Relaxed surfaces of CuFeSe2 (I-42d)

Miller indices refer to the conventional cell with roughly a = 5.5 Å, c = 11.0 Å. A slab's termination, or an adsorbate's site, needn't be the most stable one. Unless it was free, the lattice is the bulk crystal's, which may come from another functional.

A (100) slab (8 Cu, 8 Fe and 16 Se atoms), relaxed in r2SCAN:
32
Lattice="5.556 0 0 0 10.9407 0 0 0 25.2519" pbc="T T F"
Se 1.337 1.311 8.386
Se 4.371 4.223 8.42
Se 3.919 9.44 8.421
Se 1.467 6.913 8.471
Cu 5.401 10.875 9.575
Cu 5.547 8.278 9.75
Fe 0.024 2.711 9.76
Cu 2.841 5.496 9.77
Fe 0.117 5.564 9.815
Fe 2.701 10.906 9.771
Se 4.059 1.436 11.165
Se 1.476 4.013 11.2
Se 4.175 6.913 11.281
Se 1.428 9.535 11.293
Cu 5.541 0.081 12.409
Fe 0.043 5.437 12.501
Cu 2.763 2.655 12.843
Fe 2.822 8.24 12.751
Se 4.206 4.141 13.958
Se 1.397 6.764 13.971
Se 1.281 1.3 14.086
Se 4.254 9.663 14.051
Fe 2.895 8.113 15.436
Fe 2.802 0.025 15.491
Fe 5.479 2.77 15.48
Cu 2.769 5.399 15.502
Cu 0.063 8.181 15.482
Cu 2.623 2.802 15.676
Se 1.141 4.237 16.83
Se 4.246 6.763 16.781
Se 1.593 9.454 16.831
Se 4.115 1.425 16.865

A (100) slab (8 Cu, 8 Fe and 16 Se atoms, net moment 1.5 μB), relaxed in r2SCAN with the first 16 atoms held:
32
Lattice="5.556 0 0 0 10.9407 0 0 0 26.625" pbc="T T F"
Se 4.167 1.368 11.221
Se 1.373 4.103 11.237
Se 1.405 9.573 11.237
Se 4.167 6.838 11.253
Cu 0 0 12.626
Cu 2.778 2.735 12.626
Fe 0 5.47 12.626
Fe 2.778 8.206 12.626
Se 1.389 1.368 14.031
Se 4.183 4.103 14.015
Se 1.389 6.838 13.999
Se 4.151 9.573 14.015
Fe 2.778 0 15.404
Fe 0 2.735 15.404
Cu 2.778 5.47 15.404
Cu 0 8.206 15.404
Se 4.207 3.984 8.337
Se 3.887 9.536 8.29
Se 1.473 1.532 8.399
Cu 5.347 0.157 9.181
Fe 2.714 0.034 9.747
Fe 5.542 2.772 9.765
Cu 3.293 4.945 10.148
Cu 5.045 8.743 10.136
Cu 2.773 2.775 15.583
Se 4.219 1.331 16.749
Se 4.148 6.846 16.757
Se 1.26 9.798 16.783
Se 1.292 4.025 16.939
Fe 0.842 6.327 17.248
Fe 2.548 8.196 17.865
Se 1.371 6.982 19.397

A (112) slab (8 Cu, 8 Fe and 16 Se atoms, net moment 0.6 μB), relaxed in r2SCAN with the first 16 atoms held:
32
Lattice="6.7349 0 0 0 7.8573 0 0 0 24.5199" pbc="T T F"
Se 6.693 0.011 10.279
Se 3.326 1.953 10.279
Se 6.706 3.917 10.261
Se 3.339 5.904 10.261
Fe 4.443 0 11.068
Fe 1.076 1.964 11.068
Cu 4.443 3.929 11.068
Cu 1.076 5.893 11.068
Se 1.047 1.976 13.452
Se 4.402 3.94 13.47
Se 1.034 5.882 13.47
Se 4.415 7.846 13.452
Cu 2.152 0 14.259
Cu 5.519 1.964 14.259
Fe 2.152 3.929 14.259
Fe 5.519 5.893 14.259
Se 5.612 1.985 7.058
Se 2.211 3.937 7.1
Se 5.575 5.877 7.092
Se 2.239 7.837 7.063
Cu 6.713 0.021 7.8
Cu 3.36 1.932 7.799
Fe 6.684 3.919 7.824
Fe 3.314 5.902 7.824
Fe 3.314 1.871 15.698
Cu 6.603 3.802 16.086
Fe 6.645 0.01 16.209
Cu 3.192 5.858 16.178
Se 2.162 3.795 16.633
Se 5.51 5.833 16.648
Se 2.193 0.034 16.775
Se 5.417 1.921 16.831

A (103) slab (16 Cu, 16 Fe and 32 Se atoms), relaxed in r2SCAN with the first 22 atoms held:
64
Lattice="10.3488 0 0 2.9828 10.7041 0 0 0 26.3351" pbc="T T F"
Cu 7.975 0.662 11.262
Cu 9.466 6.014 11.262
Se 10.193 1.502 11.643
Se 11.685 6.854 11.643
Cu 2.8 4.987 12.024
Cu 4.292 10.339 12.024
Se 3.536 0.457 12.397
Se 5.028 5.809 12.397
Fe 6.483 3.961 12.786
Fe 7.975 9.313 12.786
Se 8.693 4.77 13.168
Se 10.185 10.123 13.168
Fe 10.166 2.935 13.549
Fe 11.658 8.287 13.549
Se 2.019 3.763 13.939
Se 3.51 9.115 13.939
Cu 3.501 1.908 14.311
Cu 4.992 7.26 14.311
Se 5.719 2.749 14.692
Se 7.211 8.101 14.692
Cu 7.183 0.882 15.073
Cu 8.675 6.234 15.073
Se 7.291 2.18 6.975
Se 0.521 1.408 7.839
Se 2.012 6.723 7.836
Se 4.292 0.426 8.422
Se 5.984 5.702 8.442
Fe 8.628 1.439 8.618
Cu 7.076 3.633 8.776
Cu 3.727 5.419 8.762
Cu 2.061 0.102 9.024
Se 9.472 4.556 9.317
Se 10.942 9.919 9.295
Fe 11.614 5.427 9.615
Fe 10.939 2.74 9.74
Fe 12.436 8.143 9.709
Cu 8.612 9.708 9.652
Se 2.837 3.568 10.073
Se 4.307 8.849 10.127
Fe 4.334 1.584 10.425
Fe 5.778 6.976 10.405
Se 6.495 2.548 10.871
Se 7.961 7.847 10.92
Se 9.422 1.724 15.448
Se 10.917 7.019 15.424
Fe 1.944 5.111 15.927
Fe 3.468 10.525 15.927
Se 2.721 0.65 16.206
Se 4.224 6.072 16.269
Fe 5.713 4.198 16.591
Fe 7.226 9.594 16.624
Fe 6.558 6.834 16.722
Cu 11.277 8.931 16.716
Se 7.92 4.971 17.014
Se 9.411 10.351 17.033
Cu 3.009 2.707 17.36
Cu 9.498 2.911 17.557
Cu 4.477 8.099 17.559
Fe 6.986 1.897 17.713
Se 1.193 4.073 17.852
Se 2.759 9.573 17.953
Se 5.041 3.026 18.479
Se 6.609 8.325 18.505
Se 8.501 1.863 19.372

A (111) slab (12 Cu, 12 Fe and 24 Se atoms, net moment 0.3 μB), relaxed in r2SCAN with the first 20 atoms held:
48
Lattice="7.8573 0 0 -3.9287 11.6247 0 0 0 24.7809" pbc="T T F"
Cu 1.964 1.91 10.316
Fe 5.893 1.91 10.316
Se -1.976 9.014 10.768
Se 1.976 9.006 10.789
Cu 0 10.297 11.24
Fe 3.929 10.297 11.24
Se 0.011 5.776 11.692
Se 3.917 5.768 11.713
Cu -1.964 7.059 12.165
Fe 1.964 7.059 12.165
Se 1.976 2.53 12.637
Se 5.882 2.537 12.616
Cu 0 3.821 13.089
Fe 3.929 3.821 13.089
Se 3.94 10.924 13.541
Se -0.011 10.916 13.562
Fe 1.964 0.583 14.013
Cu 5.893 0.583 14.013
Se -1.953 7.678 14.486
Se 1.953 7.686 14.465
Se 1.878 10.34 7
Se -1.876 10.175 7.133
Se 3.902 7.013 7.963
Se -0.004 7.054 8.093
Cu 3.892 10.633 8.106
Fe -2.029 8.221 8.433
Cu 2.026 8.408 8.359
Fe 0.073 10.248 8.477
Se 1.936 3.82 8.921
Se 5.893 3.815 8.973
Cu 3.882 5.096 9.345
Fe 0.01 5.051 9.352
Se 3.952 0.632 9.839
Se -0.013 0.603 9.884
Fe 5.974 5.326 14.108
Cu 1.951 5.356 14.853
Fe -0.024 8.923 14.955
Cu 3.959 8.985 15.117
Fe -0.046 2.112 15.151
Se 4.053 4.469 15.379
Se -0.098 4.465 15.525
Cu 3.977 2.12 15.594
Se 1.894 1.254 16.288
Fe 2.079 10.444 16.292
Se 5.987 1.214 16.423
Cu -2.033 10.543 16.711
Se 0.066 9.569 17.195
Se 3.881 9.494 17.433
